Relaxed surfaces of OsBiSe (P21/c)

Miller indices refer to the conventional cell with roughly a = 6.6 Å, b = 6.5 Å, c = 6.6 Å, beta = 113.3°. A slab's termination, or an adsorbate's site, needn't be the most stable one. Unless it was free, the lattice is the bulk crystal's, which may come from another functional.

A (010) slab (8 Bi, 8 Os and 8 Se atoms), relaxed in r2SCAN:
24
Lattice="6.5732 0 0 -2.5947 6.054 0 0 0 25.9157" pbc="T T F"
Bi 0.816 3.762 7.128
Se 5.137 0.986 7.189
Os 3.144 4.937 8.178
Os 0.698 1.192 8.322
Bi 3.21 2.287 8.916
Se -1.145 4.98 8.979
Se 0.147 1.984 10.466
Bi 1.958 5.307 10.494
Os -0.457 4.213 11.272
Os 4.463 1.833 11.415
Bi 2.033 0.747 12.231
Se 3.868 4.095 12.223
Se 5.165 1.068 13.692
Bi 0.736 3.774 13.685
Os 3.166 4.86 14.5
Os 0.84 1.186 14.644
Bi 3.256 2.28 15.421
Se -1.151 5.011 15.45
Se 0.152 1.953 16.937
Bi 1.913 5.314 17
Os -0.599 4.219 17.594
Os 4.441 1.91 17.737
Se 3.839 4.013 18.727
Bi 2.113 0.735 18.787

A (11-1) slab (12 Bi, 12 Os and 12 Se atoms), relaxed in r2SCAN:
36
Lattice="7.2442 0 0 -3.61 8.4728 0 0 0 26.6735" pbc="T T F"
Se 0.048 5.725 7.323
Bi 3.553 6.062 7.626
Se 5.516 2.55 8.407
Bi 1.74 2.309 8.533
Os -1.421 4.922 9.048
Os 6.804 0.619 9.187
Os 1.442 5.015 9.204
Os 4.066 0.859 9.326
Bi -1.694 7.636 9.649
Se 1.69 7.36 10.036
Bi 3.694 4.684 10.79
Se -0.115 4.462 11.045
Se 3.681 1.888 11.437
Bi -0.063 1.669 11.645
Se -1.704 7.405 12.553
Bi 1.729 7.212 12.842
Os 2.158 1.298 13.277
Os -0.37 5.497 13.307
Os 5.062 1.402 13.396
Os 3.98 5.676 13.366
Bi 1.881 3.96 13.832
Se 5.313 3.768 14.12
Bi 0.039 1.031 15.028
Se 3.539 0.812 15.237
Se 3.725 6.711 15.628
Bi -0.084 6.489 15.884
Se 1.92 3.812 16.638
Bi 5.304 3.536 17.025
Os 3.154 1.841 17.347
Os 0.416 2.081 17.486
Os 2.168 6.158 17.469
Os -2.213 6.251 17.625
Bi 5.48 0.391 18.14
Se 1.704 0.15 18.267
Bi 0.057 5.11 19.047
Se 3.562 5.448 19.351

A (10-1) slab (8 Bi, 8 Os and 8 Se atoms), relaxed in r2SCAN:
24
Lattice="6.4508 0 0 0 7.2442 0 0 0 26.272" pbc="T T F"
Se 5.9 3.596 7.205
Bi 6.278 0.038 7.483
Os 6.365 2.252 9.131
Os 6.182 5.01 9.076
Se 4.005 5.407 9.956
Bi 3.936 1.862 10.185
Bi 0.814 7.219 10.438
Se 0.807 3.754 10.835
Os 3.083 4.01 11.785
Os 3.254 6.887 11.756
Se 5.511 7.164 12.725
Bi 5.483 3.705 13.073
Bi 2.257 1.771 13.199
Se 2.286 5.556 13.547
Os 6.308 1.465 14.487
Os 0.029 5.833 14.516
Se 4.033 1.722 15.437
Bi 4.039 5.501 15.834
Bi 0.711 3.614 16.087
Se 0.779 0.069 16.316
Os 3.14 3.224 17.141
Os 2.957 0.466 17.196
Bi 3.052 5.437 18.789
Se 2.674 1.879 19.067

A (100) slab (8 Bi, 8 Os and 8 Se atoms), relaxed in r2SCAN:
24
Lattice="6.4508 0 0 0 6.5866 0 0 0 24.799" pbc="T T F"
Bi 0.892 3.163 7.227
Bi 2.334 6.456 7.227
Os 6.434 0.846 8.235
Os 3.242 4.139 8.235
Se 4.111 1.799 8.419
Se 5.565 5.092 8.419
Se 0.902 1.556 10.279
Se 2.324 4.849 10.279
Os 3.153 2.522 10.6
Os 0.072 5.815 10.6
Bi 4.108 0.116 11.528
Bi 5.568 3.41 11.528
Bi 2.343 2.473 13.271
Bi 0.883 5.766 13.271
Os 3.298 0.068 14.199
Os 6.379 3.361 14.199
Se 5.549 1.033 14.52
Se 4.127 4.327 14.52
Se 2.34 0.791 16.38
Se 0.885 4.084 16.38
Os 0.017 1.743 16.564
Os 3.209 5.037 16.564
Bi 4.117 2.72 17.572
Bi 5.559 6.013 17.572
